Relaxed structures from a DFT study of interstitial Zn at the As core of the 90° Shockley partial in GaAs (F-43m)

They can include metastable forms and reference structures, such as a clean host or a free molecule. Learned potentials proposed many of the starting structures, and made any amorphous part.

The defect in the dipole's cell (As288Ga288Zn), relaxed in r2SCAN:
577
Lattice="19.6274 -19.6999 0.0151 21.968 19.6999 -0.0305 0 0 16.0337" pbc="T T T"
Ga 22.727 -15.992 0.01
As 15.677 -13.538 0.008
As 22.626 -13.535 0.008
Ga 18.002 -12.713 0.009
As 10.972 -10.276 0.014
As 17.966 -10.255 0.008
As 24.881 -10.226 0.003
Ga 20.287 -9.436 0.008
As 20.316 -6.98 0.011
As 27.205 -6.974 0.004
Ga 22.632 -6.153 0.01
Ga 29.511 -6.183 0.02
Ga 8.597 -6.12 0.014
Ga 15.697 -6.149 0.002
As 36.268 -3.815 -0.004
As 8.507 -3.663 0.015
As 15.821 -3.692 -0.001
As 22.739 -3.696 0.014
As 29.575 -3.723 0.027
Ga 3.822 -2.864 0.011
Ga 18.179 -2.875 0.006
Ga 25.051 -2.862 0.013
As 18.509 -0.43 0.007
As 25.304 -0.406 0.026
As 38.337 -0.444 -0.01
Ga 1.132 0.419 0.021
Ga 20.823 0.42 -0.004
Ga 27.604 0.463 0.02
As 35.445 2.806 0.008
As 21.123 2.867 0.004
As 28.097 2.87 0.011
As 14.351 3.001 -0.006
Ga 16.633 3.748 0.003
Ga 23.451 3.708 0.008
Ga 37.763 3.708 -0.019
As 30.578 6.072 0.017
As 16.706 6.182 0.005
As 23.57 6.163 0.002
Ga 32.917 6.929 -0.007
Ga 18.999 6.987 -0.001
Ga 25.895 6.983 0.008
As 12.132 9.424 -0.016
As 19.024 9.433 -0.001
As 25.941 9.441 -0.003
Ga 14.431 10.208 0.018
Ga 21.32 10.262 -0.008
Ga 28.268 10.258 0.005
As 21.288 12.717 -0.015
As 28.248 12.722 -0.011
Ga 16.707 13.447 -0.01
Ga 23.589 13.544 -0.016
As 23.486 15.999 -0.026
Ga 18.886 16.786 -0.014
As 3.468 -0.413 0.076
Ga 7.913 0.401 0.057
Ga 30.519 3.575 0.081
As 14.415 12.649 0.052
Ga 31.896 -3.025 0.178
Ga 13.878 0.619 0.273
As 32.468 -0.64 0.714
Ga 11.635 0.612 1.306
As 34.756 -0.639 1.759
Ga 12.177 -6.057 1.942
As 12.238 -3.574 1.853
As 10.962 2.935 1.898
Ga 8.703 7.018 1.947
As 16.991 -16.818 2.009
Ga 19.295 -15.981 2.014
As 19.173 -13.531 2.011
As 26.046 -13.5 1.99
Ga 14.467 -12.75 2.014
Ga 21.48 -12.711 2.01
As 14.462 -10.269 2.007
As 21.44 -10.257 2.009
As 28.306 -10.25 1.991
Ga 30.615 -9.501 2.002
Ga 9.813 -9.399 2.022
Ga 16.798 -9.438 2.015
Ga 23.742 -9.427 2.01
As 30.608 -7.073 2.008
As 16.834 -6.971 2.022
As 23.768 -6.976 2.01
As 9.828 -6.906 2.012
Ga 19.17 -6.157 2.018
Ga 26.074 -6.166 2.007
As 5.034 -3.669 2.023
As 19.288 -3.698 2.027
As 26.159 -3.709 2.007
Ga 35.129 -3.058 2.004
Ga 21.62 -2.862 2.019
Ga 28.461 -2.915 2.02
Ga 14.678 -2.814 1.983
As 28.736 -0.455 1.958
As 21.881 -0.409 2.032
Ga 17.483 0.406 2.039
Ga 24.199 0.441 2.017
Ga 39.352 0.438 2.003
As 4.241 2.874 1.999
As 17.704 2.863 2.008
As 24.594 2.881 2.016
Ga 34.15 3.572 2.003
Ga 20.005 3.695 2.012
Ga 26.961 3.701 2.033
Ga 6.494 3.758 1.961
Ga 13.204 3.823 1.971
As 20.12 6.15 2.005
As 34.093 6.068 1.99
As 13.264 6.243 2.002
As 27.064 6.16 2.015
Ga 29.421 6.936 2.031
Ga 15.57 6.982 2.008
Ga 22.425 6.988 2.007
As 15.582 9.417 2.017
As 22.47 9.445 2
As 29.458 9.424 2.006
Ga 17.874 10.23 2.006
Ga 24.782 10.275 2
As 17.848 12.675 2.005
As 24.765 12.734 1.992
Ga 20.131 13.514 1.995
Ga 27.083 13.57 1.996
As 20.034 15.966 1.986
Ga 22.31 16.813 1.982
As 22.017 19.272 1.999
Ga 32.898 -6.309 2.1
Ga 7.353 -2.791 2.062
As 15.196 -0.403 2.064
Ga 4.663 0.426 2.065
As 31.691 2.773 2.117
As 32.869 -3.878 2.21
As 7.043 -0.337 2.203
Ga 30.999 0.408 2.398
As 11.746 -0.363 3.632
Ga 11.19 -2.753 3.913
As 38.117 -0.433 3.909
Ga 27.638 0.4 3.942
Ga 35.742 0.415 3.861
Ga 9.854 3.806 3.928
As 9.843 6.239 3.945
As 20.447 -16.822 4.017
Ga 22.738 -15.99 4.021
As 15.678 -13.543 4.011
As 22.621 -13.54 4.015
Ga 18.002 -12.717 4.013
Ga 24.911 -12.716 4.01
As 10.978 -10.265 4.021
As 17.972 -10.259 4.014
As 24.866 -10.27 4.011
Ga 27.161 -9.471 4.002
Ga 13.302 -9.391 4.003
Ga 20.292 -9.439 4.014
As 20.327 -6.983 4.015
As 27.158 -7.038 4.011
As 13.321 -6.903 3.983
Ga 29.467 -6.327 4.012
Ga 22.64 -6.151 4.014
Ga 15.677 -6.113 4.024
Ga 8.675 -6.005 4.023
As 29.456 -3.911 4.002
As 36.261 -3.781 4.024
As 22.754 -3.696 4.014
As 15.768 -3.647 4.037
As 8.703 -3.497 4.029
Ga 3.802 -2.877 4.019
Ga 18.147 -2.854 4.03
Ga 25.067 -2.868 4.01
As 3.472 -0.421 4.023
As 25.327 -0.414 3.999
Ga 1.165 0.426 4.007
As 28.128 2.833 4.034
As 14.273 2.87 3.96
As 21.129 2.873 4.019
As 35.424 2.853 3.981
As 7.571 3.001 3.992
Ga 16.569 3.678 4.005
Ga 23.456 3.716 4.016
Ga 37.761 3.701 3.972
As 16.676 6.131 4.009
As 23.58 6.174 4.011
Ga 32.932 6.943 4.003
Ga 12.133 7.021 4.005
Ga 18.974 6.955 4.008
Ga 25.907 7.005 4.013
As 12.127 9.449 4.01
As 19.013 9.406 4.005
As 25.963 9.469 4.003
Ga 14.441 10.187 4.03
Ga 21.309 10.247 4.004
Ga 28.297 10.303 4.001
As 21.283 12.701 3.998
As 28.308 12.786 3.994
Ga 16.7 13.469 4.012
Ga 23.582 13.531 3.995
As 23.475 15.984 3.987
Ga 18.874 16.812 3.974
As 18.479 -0.408 4.098
Ga 14.04 0.395 4.05
Ga 20.813 0.424 4.063
Ga 30.55 3.613 4.115
As 30.586 6.098 4.061
As 14.432 12.615 4.061
Ga 31.673 -3.048 4.206
Ga 8.075 0.613 4.29
As 31.147 -0.641 4.712
Ga 10.311 0.603 5.332
As 28.868 -0.609 5.794
As 34.812 -0.483 5.88
Ga 39.275 0.419 5.928
As 10.935 2.928 5.91
As 16.967 -16.827 6.01
Ga 19.279 -15.995 6.018
As 19.163 -13.54 6.021
As 26.044 -13.498 6.028
Ga 14.509 -12.702 6.015
Ga 21.472 -12.72 6.021
As 21.433 -10.264 6.021
As 28.308 -10.252 6.006
As 14.485 -10.235 6.004
Ga 30.61 -9.476 6.032
Ga 9.815 -9.393 6.025
Ga 16.818 -9.424 6.016
Ga 23.735 -9.438 6.014
As 16.854 -6.965 6.013
As 23.757 -6.988 6.019
As 30.604 -7.046 6.04
As 9.827 -6.904 6.026
Ga 19.188 -6.152 6.019
Ga 26.062 -6.193 6.018
Ga 12.174 -6.055 6.008
As 5.011 -3.701 6.014
As 19.313 -3.698 6.017
As 26.13 -3.745 6.021
As 12.224 -3.569 6.006
Ga 28.431 -3.014 5.992
Ga 21.648 -2.862 6.022
Ga 35.092 -2.95 5.996
Ga 7.316 -2.813 6.015
As 21.972 -0.415 6.034
Ga 24.293 0.44 6.022
As 4.237 2.88 6.015
As 17.677 2.863 6.019
As 24.602 2.887 6.018
Ga 13.224 3.718 5.975
Ga 19.991 3.689 6.016
Ga 26.957 3.704 6.007
Ga 34.233 3.689 6.019
Ga 6.499 3.761 6.022
As 20.111 6.147 6.015
As 13.25 6.168 5.995
As 27.065 6.165 6.014
As 34.154 6.152 6.001
Ga 15.552 6.949 6.014
Ga 8.708 7.009 5.967
Ga 22.42 6.982 6.011
Ga 29.406 6.984 6.032
As 15.579 9.386 6.026
As 22.466 9.437 6.009
As 29.451 9.456 6.013
Ga 17.871 10.212 6.008
Ga 24.779 10.264 6.007
As 17.853 12.656 6.001
As 24.756 12.72 5.999
Ga 20.127 13.525 5.996
Ga 27.072 13.546 5.994
As 20.027 15.983 5.981
Ga 22.306 16.826 5.986
As 21.999 19.286 5.965
Ga 32.906 -6.3 6.07
As 32.879 -3.867 6.126
Ga 14.631 -2.783 6.063
As 6.763 -0.402 6.098
Ga 4.49 0.419 6.059
Ga 17.289 0.419 6.088
As 31.906 2.823 6.113
As 14.903 -0.332 6.207
Ga 32.577 0.438 6.358
As 10.202 -0.388 7.638
Ga 35.947 0.382 7.847
Ga 10.816 -2.776 7.915
Ga 9.869 3.777 7.93
As 20.435 -16.824 8.026
Ga 22.726 -15.992 8.028
As 15.681 -13.534 8.022
As 22.625 -13.535 8.026
Ga 18.004 -12.709 8.027
Ga 24.907 -12.672 8.02
As 10.98 -10.253 8.032
As 17.971 -10.25 8.026
As 24.879 -10.228 8.021
Ga 13.314 -9.417 8.012
Ga 20.292 -9.432 8.026
Ga 27.183 -9.427 8.01
As 20.327 -6.973 8.029
As 27.204 -6.979 8.023
As 13.354 -6.946 7.99
Ga 29.509 -6.191 8.042
Ga 8.598 -6.119 8.034
Ga 15.702 -6.141 8.02
Ga 22.646 -6.147 8.028
As 36.252 -3.803 7.977
As 8.508 -3.662 8.036
As 15.826 -3.686 8.016
As 22.767 -3.688 8.029
As 29.565 -3.733 8.035
Ga 3.823 -2.864 8.029
Ga 18.184 -2.87 8.024
Ga 25.089 -2.857 8.026
As 18.513 -0.425 8.022
As 25.498 -0.414 7.962
As 38.246 -0.44 7.958
Ga 1.128 0.418 8.035
Ga 20.829 0.421 8.009
Ga 27.895 0.424 7.954
As 35.448 2.818 7.996
As 7.628 2.882 8.002
As 21.125 2.87 8.019
As 28.172 2.867 7.983
As 14.348 3.003 8.013
Ga 23.452 3.712 8.016
Ga 37.759 3.708 7.995
Ga 16.629 3.752 8.023
As 30.593 6.121 8.022
As 9.836 6.212 7.967
As 16.703 6.185 8.025
As 23.57 6.166 8.017
Ga 12.132 6.99 7.998
Ga 18.995 6.99 8.019
Ga 25.898 6.983 8.016
Ga 32.936 6.96 8.003
As 12.128 9.423 8.012
As 19.023 9.435 8.018
As 25.943 9.441 8.014
Ga 14.435 10.184 8.027
Ga 21.318 10.265 8.011
Ga 28.269 10.262 8.021
As 14.422 12.614 8.048
As 21.288 12.719 8.003
As 28.249 12.725 8.009
Ga 16.699 13.455 7.993
Ga 23.589 13.546 8.003
As 23.487 16 7.992
Ga 18.868 16.796 7.983
As 3.465 -0.413 8.093
Ga 7.916 0.401 8.077
Ga 30.571 3.644 8.051
Ga 31.887 -3.035 8.182
Ga 13.873 0.621 8.295
As 32.456 -0.637 8.591
Ga 11.634 0.613 9.328
As 34.746 -0.636 9.708
As 12.239 -3.573 9.872
As 10.961 2.935 9.918
As 16.984 -16.822 10.02
Ga 19.289 -15.984 10.031
As 19.171 -13.532 10.029
As 26.045 -13.498 10.008
Ga 14.471 -12.748 10.026
Ga 21.479 -12.71 10.029
As 14.466 -10.267 10.024
As 21.444 -10.255 10.028
As 28.303 -10.245 10.012
Ga 30.607 -9.485 10.028
Ga 9.816 -9.398 10.044
Ga 16.801 -9.435 10.032
Ga 23.746 -9.422 10.029
As 30.601 -7.053 10.042
As 16.839 -6.968 10.038
As 23.778 -6.97 10.031
As 9.829 -6.905 10.033
Ga 19.176 -6.154 10.033
Ga 26.085 -6.154 10.028
Ga 12.178 -6.055 9.961
As 5.033 -3.67 10.042
As 19.301 -3.694 10.04
As 26.185 -3.697 10.031
Ga 35.121 -3.056 9.99
Ga 21.638 -2.859 10.028
Ga 28.493 -2.899 10.043
Ga 14.679 -2.813 10
As 21.941 -0.409 10.008
As 28.805 -0.442 10.034
Ga 24.289 0.431 9.957
Ga 39.305 0.428 9.974
As 4.241 2.875 10.017
As 17.704 2.866 10.025
As 24.614 2.876 10.008
Ga 34.149 3.573 9.991
Ga 20.005 3.697 10.026
Ga 26.982 3.68 10.006
Ga 6.493 3.76 9.979
Ga 13.203 3.823 9.991
As 27.073 6.146 10.014
As 34.1 6.07 9.998
As 13.264 6.243 10.022
As 20.12 6.152 10.022
Ga 29.422 6.944 10.038
Ga 8.702 7.022 9.967
Ga 15.569 6.984 10.03
Ga 22.425 6.988 10.022
As 15.58 9.419 10.039
As 22.469 9.446 10.017
As 29.459 9.43 10.025
Ga 17.87 10.237 10.021
Ga 24.783 10.274 10.016
As 17.839 12.684 10.013
As 24.764 12.734 10.01
Ga 20.123 13.521 10.006
Ga 27.082 13.57 10.016
As 20.021 15.973 9.989
Ga 22.298 16.816 9.992
As 21.985 19.273 9.995
Ga 32.911 -6.349 10.086
Ga 7.352 -2.791 10.081
As 15.197 -0.402 10.08
Ga 4.66 0.426 10.082
Ga 17.483 0.409 10.053
As 31.697 2.801 10.079
As 32.894 -3.943 10.167
As 7.041 -0.337 10.221
Ga 31.091 0.417 10.297
As 11.747 -0.364 11.652
Ga 35.741 0.386 11.829
Ga 11.189 -2.754 11.931
As 38.13 -0.434 11.921
Ga 9.854 3.81 11.946
As 20.445 -16.821 12.032
Ga 22.737 -15.986 12.038
As 15.669 -13.558 12.027
As 22.626 -13.534 12.032
Ga 17.996 -12.724 12.031
Ga 24.917 -12.703 12.027
As 10.978 -10.28 12.041
As 17.968 -10.266 12.031
As 24.88 -10.252 12.03
Ga 13.3 -9.4 12.021
Ga 20.289 -9.442 12.031
Ga 27.176 -9.436 12.021
As 20.326 -6.985 12.032
As 27.188 -6.992 12.035
As 13.32 -6.91 12.001
Ga 22.64 -6.151 12.031
Ga 29.492 -6.221 12.045
Ga 15.676 -6.116 12.04
Ga 8.675 -6.007 12.042
As 36.256 -3.772 12.026
As 22.759 -3.697 12.03
As 8.702 -3.499 12.048
Ga 3.794 -2.876 12.033
Ga 18.151 -2.854 12.039
Ga 25.074 -2.869 12.033
As 3.457 -0.421 12.033
As 25.297 -0.414 11.995
Ga 1.144 0.425 12.009
Ga 20.841 0.419 12.046
Ga 27.592 0.418 11.985
As 28.105 2.845 12.043
As 35.405 2.822 11.976
As 14.275 2.87 11.977
As 21.138 2.869 12.025
As 7.572 3.003 12.009
Ga 16.57 3.681 12.023
Ga 23.467 3.705 12.018
Ga 37.749 3.685 11.988
As 16.676 6.136 12.03
As 9.844 6.242 11.962
As 23.584 6.165 12.019
Ga 32.934 6.922 12.015
Ga 12.133 7.027 12.023
Ga 18.974 6.958 12.024
Ga 25.912 6.993 12.018
As 19.01 9.41 12.02
As 12.129 9.456 12.028
As 25.964 9.46 12.015
Ga 21.306 10.25 12.02
Ga 28.297 10.298 12.022
As 21.277 12.705 12.012
As 28.308 12.782 12.013
Ga 16.696 13.478 12.022
Ga 23.576 13.533 12.01
As 23.466 15.987 11.999
Ga 18.872 16.814 11.984
As 29.529 -3.779 12.053
As 15.77 -3.649 12.05
Ga 31.799 -2.988 12.138
As 32.314 -0.613 12.148
As 18.499 -0.41 12.097
Ga 14.043 0.395 12.067
Ga 30.52 3.616 12.062
As 30.581 6.097 12.076
Ga 14.441 10.198 12.053
As 14.428 12.625 12.08
Ga 8.075 0.614 12.306
Ga 10.31 0.604 13.347
Zn 30.59 0.345 13.499
Ga 39.282 0.415 13.946
As 10.937 2.928 13.925
As 16.96 -16.832 14.027
Ga 19.275 -15.997 14.034
As 19.162 -13.542 14.037
As 26.047 -13.493 14.044
Ga 14.485 -12.742 14.032
Ga 21.472 -12.719 14.038
As 14.469 -10.266 14.021
As 21.434 -10.264 14.038
As 28.314 -10.24 14.022
Ga 30.613 -9.457 14.044
Ga 9.813 -9.404 14.043
Ga 16.804 -9.442 14.032
Ga 23.736 -9.432 14.031
As 16.844 -6.979 14.029
As 23.759 -6.982 14.038
As 9.827 -6.912 14.043
Ga 19.179 -6.161 14.034
Ga 26.062 -6.172 14.038
Ga 12.172 -6.06 14.024
As 5.007 -3.701 14.028
As 19.303 -3.705 14.031
As 12.225 -3.573 14.022
Ga 35.134 -2.978 14.042
Ga 21.637 -2.869 14.034
Ga 28.443 -2.938 14.047
Ga 7.312 -2.812 14.03
As 28.519 -0.498 14.045
As 35.097 -0.492 14.003
As 21.945 -0.42 14.041
Ga 24.255 0.44 14.03
As 4.237 2.882 14.03
As 17.683 2.86 14.032
As 24.593 2.884 14.034
Ga 34.219 3.598 14.023
Ga 13.226 3.718 13.99
Ga 19.999 3.684 14.027
Ga 26.943 3.712 14.036
Ga 6.5 3.765 14.037
As 20.115 6.143 14.028
As 34.119 6.082 14.023
As 13.252 6.168 14.009
As 27.057 6.168 14.033
Ga 8.71 7.018 13.982
Ga 15.551 6.957 14.035
Ga 22.425 6.975 14.024
As 22.466 9.433 14.021
As 29.452 9.442 14.033
Ga 17.87 10.217 14.024
Ga 24.779 10.259 14.02
As 17.847 12.663 14.017
As 24.754 12.717 14.012
Ga 20.124 13.526 14.014
Ga 27.07 13.545 14.01
As 20.021 15.984 13.998
Ga 22.302 16.825 14.002
As 22.004 19.286 13.983
As 30.615 -7.021 14.054
Ga 32.915 -6.265 14.096
As 32.893 -3.827 14.14
As 26.144 -3.725 14.05
Ga 14.633 -2.786 14.077
As 6.758 -0.401 14.11
Ga 4.482 0.419 14.069
Ga 17.304 0.415 14.094
As 31.797 2.702 14.134
Ga 29.403 6.964 14.061
As 15.576 9.399 14.051
As 14.914 -0.335 14.218
Ga 32.901 0.351 14.487
As 10.2 -0.389 15.652
Ga 10.816 -2.777 15.929
Ga 9.87 3.778 15.944
As 20.436 -16.825 16.042
Ga 24.908 -12.67 16.036
Ga 13.306 -9.432 16.028
Ga 27.185 -9.423 16.026
As 13.349 -6.957 16.006
Ga 36.071 0.398 16.014
As 7.628 2.883 16.016
As 9.839 6.214 15.98
Ga 12.136 6.99 16.009
